Relaxed surfaces of SmCoSi2 (Cmcm)

Miller indices refer to the conventional cell with roughly a = 4.1 Å, b = 16.3 Å, c = 4.0 Å. A slab's termination, or an adsorbate's site, needn't be the most stable one. Unless it was free, the lattice is the bulk crystal's, which may come from another functional.

A (110) slab (6 Co, 12 Si and 6 Sm atoms), relaxed in r2SCAN:
24
Lattice="4.0128 0 0 0 8.3629 0 0 0 26.5187" pbc="T T F"
Sm 1.003 6.545 7.923
Si 3.01 4.337 8.253
Co 1.003 3.423 8.681
Si 1.003 1.183 8.881
Si 3.01 8.239 9.436
Co 3.01 6.043 9.896
Si 1.003 4.943 10.4
Sm 3.01 2.675 10.812
Sm 1.003 7.689 11.718
Si 3.01 5.426 12.151
Co 1.003 4.387 12.622
Si 1.003 2.189 13.078
Si 3.01 0.82 13.44
Co 3.01 6.986 13.896
Si 1.003 5.947 14.368
Sm 3.01 3.683 14.8
Sm 1.003 0.335 15.706
Si 3.01 6.429 16.119
Co 1.003 5.329 16.623
Si 1.003 3.133 17.082
Si 3.01 1.826 17.637
Co 3.01 7.949 17.838
Si 1.003 7.035 18.266
Sm 3.01 4.827 18.596

A (131) slab (10 Co, 20 Si and 10 Sm atoms), relaxed in r2SCAN with the first 10 atoms held:
40
Lattice="5.7342 0 0 1.3452 9.1778 0 0 0 27.0736" pbc="T T F"
Co 3.628 8.749 11.746
Co 5.15 1.549 12.795
Si 0.82 5.436 13.234
Sm 2.283 2.599 13.352
Si 2.224 9.067 13.537
Si 5.091 9.066 13.536
Sm 3.687 6.356 13.722
Si 5.15 3.519 13.84
Co 6.554 7.406 14.279
Co 2.342 0.206 15.327
Co 5.058 3.896 8.215
Si 6.444 8.022 8.211
Sm 2.124 5.254 8.362
Si 0.969 2.482 8.631
Si 3.418 2.496 8.617
Si 4.988 6.148 8.67
Sm 3.544 8.937 8.704
Co 5.061 0.984 8.999
Co 2.223 2.816 10.501
Si 3.618 6.75 10.717
Sm 5.078 3.953 10.838
Si 0.723 1.175 10.956
Si 3.764 1.185 10.972
Sm 6.475 7.675 11.207
Si 2.209 4.872 11.358
Si 3.761 4.083 15.716
Sm 5.229 1.28 15.867
Si 2.206 7.77 16.102
Si 5.246 7.78 16.118
Sm 0.892 5.002 16.236
Si 2.352 2.205 16.356
Co 3.747 6.139 16.572
Co 6.643 7.971 18.075
Sm 2.426 0.018 18.37
Si 0.981 2.807 18.404
Si 5.001 6.473 18.442
Si 2.552 6.459 18.456
Sm 3.845 3.701 18.712
Si 5.26 0.933 18.863
Co 0.912 5.059 18.859

A (001) slab (6 Co, 12 Si and 6 Sm atoms), relaxed in r2SCAN:
24
Lattice="4.0961 0 0 2.0481 8.1083 0 0 0 25.492" pbc="T T F"
Co 2.048 2.939 7.717
Si 4.096 3.985 7.749
Si 2.048 0.646 7.771
Sm 2.048 6.38 7.79
Sm 4.096 1.733 9.725
Si 2.048 4.036 9.714
Co 4.096 5.211 9.673
Si 4.096 7.455 9.749
Co 2.048 2.949 11.745
Si 4.096 4.054 11.693
Sm 2.048 6.338 11.746
Si 2.048 0.71 11.761
Sm 4.096 1.771 13.746
Co 4.096 5.159 13.747
Si 4.096 7.399 13.731
Si 2.048 4.054 13.799
Si 2.048 0.653 15.743
Co 2.048 2.897 15.819
Si 4.096 4.073 15.778
Sm 2.048 6.375 15.767
Sm 4.096 1.728 17.702
Si 2.048 4.123 17.743
Si 4.096 7.462 17.721
Co 4.096 5.169 17.775

A (111) slab (16 Co, 32 Si and 16 Sm atoms), relaxed in r2SCAN:
64
Lattice="8.3629 0 0 2.0063 11.2915 0 0 0 26.7512" pbc="T T F"
Si 3.846 1.612 7.986
Si 4.293 4.115 8.034
Si 9.478 6.295 8.626
Si 0.166 0.578 8.66
Sm 1.597 3.311 8.826
Sm 2.825 8.883 8.798
Co 2.344 0.287 8.871
Co 3.289 5.872 8.893
Co 5.115 2.645 9.467
Sm 6.656 5.323 9.526
Sm 7.679 10.978 9.494
Si 8.107 8.001 9.591
Si 7.263 2.275 9.733
Co 5.78 8.314 9.677
Si 4.955 10.177 10.538
Si 3.411 1.478 10.567
Si 3.907 4.291 10.567
Si 4.353 6.881 10.59
Si 9.562 9.123 11.318
Si 8.535 3.471 11.437
Sm 0.694 0.507 11.628
Sm 1.654 6.11 11.592
Co 3.428 8.735 11.571
Co 2.343 3.093 11.778
Co 4.975 5.447 12.241
Co 6.037 11.241 12.196
Sm 6.672 8.159 12.289
Sm 5.661 2.499 12.404
Si 7.174 5.151 12.542
Si 8.209 10.804 12.514
Si 3.959 7.22 13.285
Si 4.436 9.937 13.301
Si 2.924 1.531 13.45
Si 3.4 4.247 13.466
Si 7.514 0.663 14.237
Si 8.549 6.316 14.209
Sm 1.699 8.968 14.347
Sm 0.688 3.308 14.462
Co 2.385 6.02 14.51
Co 1.323 0.226 14.555
Co 5.017 8.374 14.973
Sm 6.666 10.961 15.124
Co 3.932 2.732 15.18
Sm 5.706 5.357 15.159
Si 7.188 7.996 15.314
Si 6.161 2.344 15.434
Si 2.405 1.29 16.213
Si 3.007 4.586 16.161
Si 3.453 7.176 16.184
Si 3.949 9.99 16.185
Si 8.46 9.192 17.018
Co 1.58 3.153 17.074
Si 7.616 3.466 17.16
Sm 9.067 6.144 17.225
Sm 8.044 0.489 17.257
Co 2.245 8.822 17.284
Co 4.071 5.595 17.858
Sm 5.763 8.157 17.925
Co 5.016 11.18 17.88
Sm 4.534 2.584 17.953
Si 6.245 5.173 18.125
Si 7.194 10.889 18.091
Si 3.067 7.352 18.717
Si 3.514 9.855 18.766

A (100) slab (12 Co, 24 Si and 12 Sm atoms), relaxed in r2SCAN:
48
Lattice="4.0128 0 0 0 16.2165 0 0 0 25.7003" pbc="T T F"
Si 1.003 7.428 7.667
Si 3.01 8.789 7.667
Sm 1.003 1.92 7.829
Si 3.01 4.172 7.781
Co 1.003 5.175 7.781
Co 3.01 11.041 7.781
Si 1.003 12.044 7.781
Sm 3.01 14.296 7.829
Si 3.01 0.682 9.701
Co 3.01 2.912 9.714
Co 1.003 13.304 9.714
Si 1.003 15.535 9.701
Si 1.003 4.112 9.827
Sm 3.01 6.404 9.803
Sm 1.003 9.812 9.803
Si 3.01 12.105 9.827
Sm 1.003 1.756 11.795
Si 3.01 4.05 11.771
Si 1.003 12.166 11.771
Sm 3.01 14.46 11.795
Co 1.003 5.171 11.866
Si 1.003 7.403 11.87
Si 3.01 8.813 11.87
Co 3.01 11.045 11.866
Si 3.01 0.705 13.83
Co 3.01 2.937 13.834
Co 1.003 13.28 13.834
Si 1.003 15.511 13.83
Si 1.003 4.058 13.929
Sm 3.01 6.352 13.905
Sm 1.003 9.865 13.905
Si 3.01 12.158 13.929
Sm 1.003 1.704 15.897
Si 3.01 3.996 15.873
Si 1.003 12.22 15.873
Sm 3.01 14.513 15.897
Co 1.003 5.196 15.986
Si 1.003 7.426 15.999
Si 3.01 8.79 15.999
Co 3.01 11.021 15.986
Co 3.01 2.933 17.919
Si 1.003 3.936 17.919
Sm 3.01 6.188 17.871
Sm 1.003 10.029 17.871
Si 3.01 12.281 17.919
Co 1.003 13.284 17.919
Si 3.01 0.681 18.033
Si 1.003 15.536 18.033

A (101) slab (16 Co, 32 Si and 16 Sm atoms), relaxed in r2SCAN:
64
Lattice="5.7342 0 0 0 16.2165 0 0 0 25.4927" pbc="T T F"
Si 5.021 9.029 7.822
Sm 2.179 10.038 7.825
Sm 5.047 14.287 7.825
Si 2.154 15.295 7.822
Si 5.008 4.041 7.959
Si 2.141 4.068 7.959
Co 5.007 11.244 7.96
Co 2.14 13.081 7.96
Co 3.566 2.796 9.003
Co 0.699 5.312 9.003
Si 3.588 0.541 9.052
Sm 0.731 1.63 9.099
Sm 3.598 6.478 9.099
Si 0.721 7.568 9.052
Si 0.694 12.157 9.377
Si 3.561 12.167 9.377
Si 2.097 4.055 10.468
Si 4.964 4.053 10.468
Si 2.099 8.838 10.622
Si 4.966 15.486 10.622
Sm 4.981 9.869 10.73
Co 2.111 11.039 10.737
Co 4.978 13.286 10.737
Sm 2.114 14.456 10.73
Sm 3.51 1.751 11.914
Co 0.637 2.933 11.883
Co 3.504 5.175 11.883
Sm 0.643 6.357 11.914
Si 0.66 0.691 11.966
Si 3.527 7.417 11.966
Si 0.653 12.162 12.165
Si 3.52 12.162 12.165
Si 2.037 4.054 13.328
Si 4.904 4.054 13.328
Si 4.898 8.799 13.526
Si 2.031 15.526 13.526
Sm 2.047 9.86 13.578
Co 4.92 11.042 13.61
Co 2.053 13.283 13.61
Sm 4.914 14.465 13.578
Sm 0.576 1.761 14.763
Co 3.447 2.931 14.755
Co 0.58 5.178 14.755
Sm 3.443 6.348 14.763
Si 3.458 0.73 14.871
Si 0.591 7.378 14.871
Si 0.594 12.161 15.024
Si 3.461 12.163 15.024
Si 4.863 4.049 16.115
Si 1.996 4.059 16.115
Si 1.97 8.649 16.441
Sm 4.826 9.738 16.393
Sm 1.959 14.587 16.393
Si 4.837 15.676 16.441
Co 1.992 10.904 16.49
Co 4.859 13.42 16.49
Co 0.551 3.135 17.533
Co 3.418 4.973 17.533
Si 0.549 12.149 17.534
Si 3.416 12.176 17.534
Si 0.536 0.921 17.67
Sm 3.378 1.93 17.668
Sm 0.511 6.179 17.668
Si 3.403 7.187 17.67

A (150) slab (10 Co, 20 Si and 10 Sm atoms), relaxed in r2SCAN with the first 12 atoms held:
40
Lattice="4.0128 0 0 0 13.0617 0 0 0 26.9035" pbc="T T F"
Si 1.003 2.3 11.545
Si 3.01 7.591 11.462
Si 3.01 3.906 12.815
Si 1.003 11.677 12.899
Co 3.01 6.206 13.21
Sm 3.01 0.868 13.354
Sm 1.003 8.55 13.55
Co 1.003 3.211 13.693
Si 3.01 10.802 14.005
Si 1.003 5.511 14.088
Si 1.003 1.827 15.442
Si 3.01 7.118 15.358
Si 3.01 10.048 7.651
Si 1.003 5.063 7.789
Sm 3.01 7.266 8.301
Co 3.01 12.132 8.32
Co 1.003 10.103 8.533
Sm 1.003 2.063 8.569
Si 3.01 4.344 8.935
Si 1.003 12.245 9.208
Si 3.01 0.564 10.229
Si 1.003 8.47 10.201
Co 3.01 2.871 10.584
Sm 3.01 10.658 10.867
Sm 1.003 5.305 11.008
Co 1.003 0.044 11.237
Co 3.01 9.374 15.666
Sm 3.01 4.112 15.896
Sm 1.003 11.822 16.037
Co 1.003 6.547 16.319
Si 3.01 0.948 16.702
Si 1.003 8.853 16.674
Si 3.01 10.234 17.696
Si 1.003 5.073 17.969
Sm 3.01 7.354 18.335
Co 3.01 12.376 18.371
Sm 1.003 2.152 18.602
Co 1.003 10.347 18.583
Si 3.01 4.355 19.114
Si 1.003 12.431 19.252

A (061) slab (10 Co, 20 Si and 10 Sm atoms), relaxed in r2SCAN:
40
Lattice="4.0961 0 0 2.0481 14.5144 0 0 0 25.5464" pbc="T T F"
Si 4.096 6.447 7.647
Sm 2.048 1.347 8.22
Co 4.096 4.34 8.214
Si 2.048 11.289 8.284
Si 2.048 13.649 8.357
Co 2.048 6.348 8.495
Sm 4.096 9.158 8.494
Si 2.048 4.175 9.062
Si 4.096 2.756 9.96
Co 4.096 0.468 10.151
Si 2.048 7.805 10.298
Sm 4.096 12.541 10.286
Si 2.048 10.302 10.483
Sm 4.096 5.617 10.825
Co 2.048 3.166 11.041
Si 2.048 0.897 11.166
Si 2.048 13.843 12.197
Co 2.048 11.554 12.359
Sm 4.096 9.171 12.453
Si 2.048 6.961 12.713
Si 2.048 4.501 12.833
Sm 4.096 2.291 13.093
Co 4.096 14.422 13.187
Si 4.096 12.133 13.349
Si 2.048 10.565 14.381
Co 2.048 8.296 14.505
Sm 4.096 5.845 14.722
Si 2.048 1.16 15.063
Si 2.048 3.656 15.248
Sm 2.048 13.435 15.26
Co 4.096 10.994 15.396
Si 4.096 8.706 15.586
Si 2.048 7.287 16.484
Sm 4.096 2.304 17.053
Co 2.048 5.114 17.051
Si 4.096 12.327 17.19
Si 2.048 0.172 17.262
Co 4.096 7.122 17.333
Sm 2.048 10.115 17.327
Si 4.096 5.015 17.899
